Relaxed structures: amorphous Sb20Sn5Te75

A learned potential made each cell by melting and quenching, and DFT then relaxed it at 0 K.

A cell of the glass, with its volume free (Sb20Sn5Te75), relaxed in r2SCAN+rVV10:
100
Lattice="15.2337 0 0 0 15.2337 0 0 0 15.2337" pbc="T T T"
Te 11.498 11.022 0.071
Te 4.136 4.743 0.382
Sb 7.038 13.754 0.495
Te 1.595 1.155 0.815
Sb 9.346 3.167 0.829
Sn 5.953 10.182 0.773
Te 12.852 7.857 1.152
Sb 9.653 7.503 1.342
Te 9.97 14.683 1.441
Sb 4.734 1.93 1.728
Te 6.715 7.446 1.832
Te 3.202 9.123 1.767
Sb 12.875 5.131 2.348
Sb 0.794 10.862 2.293
Te 0.801 5.147 2.352
Te 1.974 13.966 2.386
Te 7.084 3.279 2.732
Sb 10.16 11.967 2.652
Te 12.901 2.209 2.83
Te 9.995 5.075 2.951
Te 5.724 14.672 3.153
Te 13.178 14.464 3.373
Sb 0.652 2.444 3.496
Te 14.372 8.702 3.465
Te 12.846 11.654 3.646
Te 6.708 11.383 3.782
Te 10.048 8.911 3.861
Sb 8.211 0.611 3.986
Te 3.634 2.478 4.401
Te 4 5.244 4.406
Sb 7.228 8.658 4.397
Te 3.653 8.836 4.59
Te 0.586 14.621 4.805
Sb 0.491 6.276 4.98
Te 11.007 2.433 5.326
Te 12.926 5.848 5.276
Te 4.169 11.511 5.261
Te 9.446 13.324 5.353
Te 6.377 5.359 5.845
Sn 11.717 14.97 5.828
Te 15.122 3.621 6.349
Te 6.855 1.482 6.486
Te 3.024 14.604 6.664
Te 14.932 9.119 7.039
Te 12.182 8.821 7.287
Te 6.167 14.212 7.43
Te 14.409 12.024 7.46
Te 8.799 8.747 7.595
Te 2.272 12.113 7.639
Te 13.933 14.956 7.595
Te 5.486 8.899 7.8
Sb 9.517 2.712 7.866
Te 11.541 11.422 7.888
Te 8.911 6.039 8.118
Te 1.78 2.591 8.219
Te 2.725 6.213 8.211
Sn 5.698 5.837 8.602
Te 10.565 0.229 8.796
Te 3.036 8.775 9.244
Te 8.428 13.703 9.214
Te 12.191 3.155 9.256
Te 5.392 2.941 9.391
Te 13.675 5.613 9.437
Te 6.13 11.123 9.45
Sb 1.008 4.393 10.305
Sn 8.787 10.048 10.395
Te 0.142 8.193 10.565
Te 7.824 3.003 10.824
Te 10.342 6.833 10.814
Sb 14.492 12.608 10.893
Te 4.91 14.639 10.907
Te 11.692 12.746 11.208
Te 13.364 10.081 11.382
Te 1.371 0.151 11.457
Te 2.344 11.242 11.596
Sn 10.732 3.902 11.681
Te 7.682 7.708 11.74
Te 3.575 3.266 11.845
Sb 7.759 0.041 11.885
Te 14.932 2.355 12.132
Sb 5.18 11.876 12.347
Te 10.388 1.211 12.922
Te 13.206 4.93 12.904
Te 1.328 7.11 12.866
Te 8.124 12.621 13.139
Sb 3.76 0.526 13.187
Te 5.35 8.996 13.301
Te 11.592 7.492 13.353
Te 5.982 4.477 13.463
Sb 0.391 13.273 13.525
Te 9.565 9.538 13.852
Sb 2.352 9.566 13.885
Sb 11.2 13.801 14.042
Te 1.736 3.658 14.154
Te 8.62 5.304 14.342
Te 6.7 1.09 14.538
Te 13.701 14.864 14.83
Te 14.997 10.583 14.918
Te 4.213 12.938 14.903
Te 12.588 3.328 15.193

A cell of the glass, with its volume free (Sb20Sn5Te75), relaxed in r2SCAN+rVV10:
100
Lattice="15.2597 0 0 0 15.2597 0 0 0 15.2597" pbc="T T T"
Te 13.964 5.325 0.271
Te 3.031 1.729 0.41
Sb 14.283 13.884 0.499
Te 8.977 14.313 0.683
Sb 11.09 4.625 0.767
Te 1.041 9.099 0.77
Te 12.035 9.884 1.155
Te 11.931 1.484 1.406
Te 8.156 3.558 1.355
Sb 7.781 11.847 1.357
Sb 14.599 2.821 1.67
Te 5.562 0.745 2.032
Te 2.179 13.253 1.988
Te 4.941 9.524 2.128
Te 3.231 7.309 2.245
Te 12.303 13.566 2.606
Sb 7.644 7.488 2.683
Te 9.759 10.226 2.748
Te 14.975 6.721 2.952
Sb 8.271 0.852 3.13
Te 2.341 3.455 3.094
Te 13.461 11.102 3.28
Sb 4.876 13.384 3.332
Te 9.256 5.235 3.485
Te 5.386 5.773 3.545
Sb 1.467 10.911 3.605
Te 15.038 0.555 3.946
Te 11.13 2.091 4.176
Te 13.733 4.581 4.311
Sn 4.495 1.956 4.51
Te 7.844 13.496 4.631
Te 11.848 7.814 4.719
Te 4.209 10.676 4.71
Te 7.652 8.898 5.229
Te 0.616 8.188 5.307
Sb 0.554 2.896 5.378
Sb 12.614 0.048 5.452
Te 7.178 2.485 5.451
Te 0.425 12.555 5.645
Te 3.732 14.664 5.586
Sb 4.782 7.212 5.99
Sb 9.605 7.082 6.266
Te 2.451 5.624 6.692
Sn 7.4 15.212 6.822
Te 11.702 4.261 7.045
Sb 13.402 8.524 6.967
Te 3.485 3.082 7.388
Te 6.747 5.891 7.485
Te 7.225 11.882 7.52
Te 12.485 12.188 7.457
Te 13.494 1.96 7.578
Sn 4.093 11.841 7.716
Te 9.966 0.4 7.816
Te 1.055 10.886 7.786
Te 0.418 15.057 8.272
Te 10.46 8.753 8.389
Te 13.81 6.087 8.467
Te 5.415 0.418 8.804
Te 4.316 9.176 9.023
Sb 10.267 13.056 9.039
Te 9.867 4.397 9.147
Sb 5.102 4.482 9.251
Te 6.988 9.908 9.538
Sn 14.377 12.608 9.587
Te 7.023 2.419 9.778
Te 0.567 7.769 9.772
Sb 10.726 6.758 10.432
Te 3.866 13.026 10.428
Te 2.003 5.548 10.62
Te 0.729 0.797 10.876
Te 14.046 2.898 10.94
Te 11.983 14.436 10.875
Sb 2.391 10.673 11.029
Te 13.171 9.692 11.069
Te 8.006 7.058 11.323
Te 3.197 2.304 11.482
Te 10.579 10.598 11.461
Te 8.252 13.744 11.768
Te 0.205 4.607 12.509
Sb 6.294 11.62 12.465
Te 9.596 1.606 12.671
Te 5.627 3.644 12.817
Te 4.015 9.398 12.981
Sb 10.727 13.012 13.023
Te 10.969 4.013 13.132
Te 0.991 12.612 13.084
Te 13.313 7.863 13.29
Te 3.817 0.158 13.351
Te 0.828 8.082 13.433
Sb 8.24 5.644 13.776
Te 12.781 0.304 14.043
Te 7.311 1.627 14.235
Te 13.869 11.522 14.183
Te 8.154 10.286 14.297
Te 0.363 1.403 14.672
Te 6.031 7.219 14.799
Te 5.114 13.058 14.763
Te 4.395 4.877 14.986
Sn 2.809 11.332 14.988
Te 10.145 7.201 15.144

A cell of the glass, with its volume free (Sb20Sn5Te75), relaxed in r2SCAN+rVV10:
100
Lattice="15.2289 0 0 0 15.2289 0 0 0 15.2289" pbc="T T T"
Te 10.037 3.591 0.08
Te 9.511 6.544 0.153
Te 15.028 14.218 0.253
Te 12.015 10.429 0.496
Sb 14.783 4.409 0.614
Te 13.864 7.091 0.643
Te 8.652 1.309 1.085
Sn 4.287 10.879 1.253
Te 6.121 3.735 1.539
Te 6.562 13.568 1.461
Te 2.232 8.906 1.649
Sb 4.637 6.168 1.666
Te 2.975 1.886 2.021
Te 12.046 3.734 2.012
Te 9.159 12.695 2.123
Te 2.884 13.36 2.243
Te 13.954 11.979 2.473
Te 0.34 1.229 2.749
Te 12.307 0.107 2.752
Te 11.068 9.18 2.842
Sb 8.366 10.055 2.818
Sb 8.235 4.953 3.198
Te 14.486 7.585 3.266
Te 2.817 4.878 3.503
Sb 10.184 1.718 3.632
Te 6.539 7.207 3.666
Sb 5.081 13.719 3.976
Te 5.034 10.308 4.07
Te 4.524 1.327 4.224
Sb 11.652 13.054 4.262
Te 0.64 10.837 4.376
Sn 0.885 13.893 4.36
Sb 12.775 5.677 4.659
Te 10.134 6.915 4.892
Te 2.451 7.157 5.224
Te 9.184 14.769 5.302
Te 0.201 3.676 5.35
Te 7.879 10.292 5.646
Te 7.438 3.613 5.664
Sb 4.813 5.686 5.875
Te 11.408 3.208 6.236
Te 13.65 13.73 6.311
Te 2.656 14.455 6.549
Te 3.366 10.223 6.621
Te 14.252 11.018 6.693
Te 13.82 7.311 6.781
Te 10.392 9.814 6.933
Sb 13.841 1.953 7.021
Te 8.77 5.609 7.294
Sn 9.222 1.507 7.54
Sb 1.023 5.357 7.519
Sn 5.606 12.396 7.497
Te 3.558 3.704 7.63
Te 6.569 0.112 7.933
Te 10.834 12.327 8.11
Te 5.62 7.402 8.175
Sb 1.643 12.409 8.355
Sb 12.326 5.791 8.827
Te 11.322 0.259 9.149
Te 14.557 3.507 9.268
Te 3.064 8.896 9.295
Te 8.365 3.641 9.432
Te 10.192 7.762 9.373
Te 7.229 10.719 9.406
Te 15.212 14.481 9.748
Sb 5.2 5.087 9.807
Te 3.965 13.022 9.869
Sb 8.719 13.087 9.902
Te 2.798 1.514 10.131
Te 13.52 10.571 10.224
Te 5.569 1.397 10.33
Te 14.231 7.108 10.455
Te 2.732 6.266 10.811
Te 1.016 10.461 10.919
Te 10.528 5.547 11.344
Sb 13.058 13.241 11.304
Sb 11.096 2.089 11.366
Te 6.954 6.909 11.738
Sn 5.113 10.888 11.663
Sb 2.106 14.643 11.959
Te 8.54 1.137 12.117
Te 10.156 12.137 12.217
Te 6.527 13.444 12.642
Te 2.594 3.835 12.678
Sb 12.697 6.684 12.786
Te 4.488 7.781 12.987
Te 5.249 3.059 13.079
Te 13.827 4.097 13.194
Te 12.191 0.56 13.517
Te 14.529 12.232 13.509
Te 7.834 10.692 13.774
Te 0.773 1.124 13.877
Te 10.161 8.952 13.938
Te 7.145 5.162 14.025
Te 2.894 11.698 13.957
Sb 9.668 14.548 13.987
Te 1.782 9.046 14.13
Te 4.403 14.485 14.066
Te 2.22 5.406 14.928
Te 6.094 8.832 15.17

A cell of the glass, with its volume free (Sb20Sn5Te75), relaxed in r2SCAN+rVV10:
100
Lattice="15.2345 0 0 0 15.2345 0 0 0 15.2345" pbc="T T T"
Te 0.278 4.647 0.027
Te 15.208 8.888 0.223
Sb 6.142 1.82 0.645
Sb 1.98 6.899 0.757
Sb 10.846 11.92 0.816
Te 4.316 4.522 0.91
Sb 10.497 4.536 0.973
Te 6.589 6.37 0.993
Te 8.166 14.906 0.953
Sb 1.971 1.404 1.145
Sb 12.149 8.054 1.129
Te 6.361 12.837 1.945
Te 0.304 14.525 1.93
Te 9.596 6.983 2.12
Te 3.701 9.505 2.068
Te 4.353 0.204 2.215
Sb 1.048 10.551 2.267
Te 8.256 10.852 2.338
Te 12.586 1.756 2.71
Te 8.072 2.465 2.752
Te 12.159 10.391 2.842
Te 11.189 14.185 3.132
Te 12.804 6.145 3.296
Te 1.563 2.747 3.649
Te 0.329 6.29 3.586
Te 7.218 5.064 4.075
Sb 14.818 0.872 4.343
Te 3.774 7.747 4.334
Te 0.294 8.942 4.528
Te 9.762 12.011 4.494
Te 3.406 12.639 4.514
Te 4.681 4.068 4.595
Sb 5.974 1.472 4.828
Te 11.178 2.857 4.824
Te 6.428 7.977 4.973
Te 7.666 14.03 5.194
Te 14.599 12.166 5.417
Te 11.576 0.121 6.141
Sb 1.329 13.991 6.227
Te 9.677 7.418 6.333
Te 14.311 3.272 6.385
Sb 3.112 10.171 6.455
Sb 12.096 8.927 6.638
Te 5.977 10.417 6.726
Te 3.912 0.858 6.832
Sb 5.108 13.354 6.779
Te 7.699 2.541 6.859
Te 12.258 12.599 7.081
Te 14.071 6.951 7.242
Te 2.364 5.727 7.43
Sb 8.963 14.846 7.729
Te 4.997 4.843 8.07
Te 1.078 2.586 8.266
Te 10.535 3.925 8.29
Te 9.412 12.055 8.34
Te 2.573 12.46 8.318
Sn 12.673 1.848 8.355
Te 15.144 0.092 8.767
Te 8.572 6.74 8.777
Te 2.763 8.156 8.839
Sn 5.785 1.794 8.928
Sb 6.106 8.323 9.292
Sb 14.922 9.112 9.34
Te 11.946 9.464 9.394
Te 6.596 14.278 9.577
Sb 12.541 6.106 9.711
Te 10.834 0.275 10.305
Sn 11.404 12.479 10.408
Te 13.523 3.596 10.653
Te 5.417 5.831 10.672
Te 4.222 10.492 10.679
Te 3.407 1.777 10.797
Te 8.232 9.28 10.876
Sb 10.449 3.333 11.043
Te 7.379 2.911 11.161
Te 14.581 7.281 11.438
Te 0.294 11.26 11.481
Sb 3.835 14.315 11.613
Sn 8.176 0.216 11.96
Te 10.369 6.157 11.991
Te 6.834 11.411 12.262
Te 0.57 1.555 12.478
Sb 1.481 4.378 12.737
Sn 2.431 10.058 12.842
Te 9.395 12.811 12.798
Te 12.99 10.351 12.967
Te 12.483 14.585 13.015
Te 3.08 7.375 13.351
Te 4.091 3.434 13.503
Te 7.243 7.337 13.633
Te 5.861 14.677 13.565
Te 1.899 14.349 13.777
Te 12.189 5.572 14.044
Te 9.808 1.659 14.144
Te 13.544 1.594 14.165
Te 10.459 9.639 14.25
Te 8.278 4.019 14.503
Te 6.32 9.82 14.539
Te 3.231 11.886 14.817
Te 13.545 12.432 14.781

A cell of the glass, with its volume free (Sb20Sn5Te75), relaxed in r2SCAN+rVV10:
100
Lattice="15.3119 0 0 0 15.3119 0 0 0 15.3119" pbc="T T T"
Te 9.879 2.899 0.136
Sb 11.307 7.451 0.118
Te 5.347 2.728 0.188
Sb 1.146 13.991 0.166
Te 13.246 4.841 0.413
Sb 13.604 1.578 0.578
Sb 7.784 5.39 0.551
Sb 7.573 0.548 1.028
Sn 2.522 2.685 0.954
Te 5.521 7.208 1.044
Te 2.715 9.45 1.126
Te 9.773 14.06 1.324
Te 13.835 14.094 1.301
Te 6.553 11.506 1.842
Te 5.416 14.025 1.844
Te 0.32 5.467 1.865
Te 12.98 8.648 2.109
Te 0.774 11.34 2.087
Te 9.622 6.567 2.329
Te 11.302 1.816 2.552
Sn 10.693 10.422 2.619
Te 2.206 0.087 2.748
Te 5.855 3.53 2.84
Te 6.81 8.222 3.341
Te 15.133 2.362 3.543
Te 3.071 5.519 3.64
Te 7.793 1.774 3.824
Te 12.703 3.931 3.789
Te 2.119 12.855 3.986
Sb 9.973 14.2 4.132
Te 4.898 10.076 4.171
Sb 1.58 7.835 4.295
Te 12.28 12.53 4.281
Te 8.124 12.271 4.956
Sb 6.219 14.553 5.377
Te 9.785 9.313 5.461
Te 14.57 0.609 5.649
Te 14.985 6.145 5.61
Sb 1.52 3.989 5.751
Te 11.395 7.025 5.843
Te 9.367 5.151 6.006
Te 13.897 9.903 5.962
Te 3.756 1.413 6.123
Te 3.483 8.626 6.279
Sb 5.344 6.019 6.351
Sb 11.5 11.321 6.814
Sb 9.852 1.111 6.882
Te 4.693 12.556 6.864
Te 6.592 3.48 7.32
Te 14.499 2.713 7.466
Sb 1.55 11.174 7.658
Te 11.916 14.628 7.712
Te 2.993 5.524 7.946
Sn 3.097 14.642 7.872
Te 7.607 15.021 7.857
Te 6.842 7.7 8.084
Te 15.045 9.165 8.439
Te 13.224 6.241 8.535
Te 0.554 13.694 8.582
Sb 8.517 5.026 8.72
Sb 3.858 2.863 8.967
Te 8.69 11.686 9.097
Te 10.331 2.665 9.174
Te 1.122 1.856 9.662
Te 9.804 9.207 9.806
Te 13.083 11.775 9.806
Te 3.427 10.986 9.857
Te 4.81 0.048 10.037
Te 0.125 5.448 10.175
Sn 4.8 7.906 10.253
Sb 11.452 14.011 10.447
Te 11.319 6.361 10.565
Te 1.463 7.833 10.714
Sb 6.634 12.023 11.154
Te 8.721 1.116 11.253
Te 13.597 0.218 11.545
Te 6.532 3.187 11.669
Te 3.275 3.96 11.805
Sb 11.281 10.557 11.803
Te 2.695 0.343 11.851
Te 12.283 4.044 11.968
Te 6.629 9.401 12.062
Sn 2.233 11.15 12.437
Te 5.295 5.782 12.457
Te 9.139 3.898 12.638
Te 13.091 8.555 12.664
Te 15.146 12.509 12.972
Te 14.642 4.935 13.272
Te 8.707 6.62 13.416
Te 8.228 12.723 13.406
Te 7.044 15.224 13.367
Te 11.87 1.22 13.592
Te 1.909 8.548 13.566
Te 4.066 12.704 13.847
Te 0.893 1.335 14.217
Te 9.827 9.906 14.734
Sb 14.221 10.24 14.694
Sb 5.122 10.249 14.942
Te 2.073 5.309 15.026
Te 11.893 11.892 15.199

A cell of the glass, with its volume free (Sb20Sn5Te75), relaxed in r2SCAN+rVV10:
100
Lattice="15.3446 0 0 0 15.3446 0 0 0 15.3446" pbc="T T T"
Te 15.211 3.358 0.05
Te 8.27 10.978 0.06
Te 3.353 14.325 0.386
Sb 2.677 3.176 0.666
Te 2.53 7.6 0.659
Te 15.265 10.787 0.872
Te 5.603 10.658 1.03
Te 6.222 14.466 1.045
Te 8.014 6.875 1.1
Te 6.075 3.306 1.17
Sb 12.428 2.081 1.445
Sn 9.359 13.864 1.408
Te 13.899 6.614 1.62
Te 2.446 0.807 2.192
Te 9.732 1.439 2.238
Te 11.882 12.77 2.265
Sb 2.278 10.32 2.361
Te 6.059 8.396 2.62
Te 6.27 1.118 2.895
Te 13.865 0.397 3.207
Te 9.376 6.002 3.323
Te 1.523 4.051 3.497
Te 12.477 4.09 3.629
Sb 13.782 8.704 3.711
Te 10.558 9.311 3.685
Te 1.376 12.72 3.905
Sn 4.334 12.968 3.923
Te 1.349 8.389 4.208
Te 8.002 13.004 4.171
Te 5.569 5.52 4.254
Sb 14.667 2.662 4.698
Te 7.857 4.035 4.7
Sb 10.694 12.028 4.688
Sn 3.62 2.804 5.15
Te 11.009 0.019 5.653
Te 13.366 6.706 5.699
Te 4.292 10.586 5.665
Sb 10.04 7.737 6.042
Te 13.821 10.911 6.013
Te 7.326 8.804 6.067
Sn 1.375 10.713 6.129
Te 2.013 0.677 6.413
Te 4.527 14.82 6.394
Te 5.031 6.717 6.721
Te 2.663 4.971 6.955
Te 7.833 12.69 6.968
Te 13.454 14.861 6.987
Te 12.328 3.35 7.675
Te 9.239 15.062 7.739
Te 6.32 2.714 7.796
Sb 13.515 8.663 7.955
Te 1.421 8.541 8.089
Te 10.759 9.527 8.088
Sb 4.342 12.457 8.05
Te 14.985 3.43 8.16
Te 1.525 12.719 8.252
Sb 9.083 3.325 8.397
Te 12.963 12.616 8.561
Te 7.147 9.715 8.749
Te 8.871 6.074 8.983
Sn 12.382 1.089 9.727
Te 3.07 4.323 9.674
Sb 6.153 5.548 9.659
Te 12.689 6.37 9.842
Te 0.107 0.836 10.007
Te 5.136 8.204 9.998
Te 4.984 1.928 10.084
Te 15.252 5.57 10.132
Sb 1.41 10.236 10.34
Te 13.875 10.252 10.728
Te 4.292 14.113 10.709
Te 6.969 15.173 10.785
Te 9.277 2.119 10.923
Te 11.832 13.743 11.007
Te 8.374 11.661 11.103
Sb 10.316 9.557 11.73
Te 2.162 7.72 11.778
Te 0.73 14.014 11.795
Te 4.466 11.553 11.865
Te 12.344 2.722 12.148
Te 15.149 2.63 12.383
Te 7.116 4.162 12.42
Sb 9.884 5.635 12.472
Sb 13.732 12.549 12.803
Te 3.083 4.556 12.875
Te 12.368 7.268 12.852
Te 8.324 7.961 12.935
Sb 7.436 12.954 13.439
Te 3.461 1.834 13.52
Sb 3.783 8.884 13.836
Te 2.322 11.391 13.773
Te 5.366 5.699 14.049
Te 11.111 11.095 14
Te 9.738 14.559 13.954
Sb 0.349 0.529 14.274
Te 13.163 14.816 14.81
Sb 15.197 8.221 14.992
Sb 8.491 2.483 15.087
Te 10.246 4.74 15.176
Te 12.048 8.739 15.323
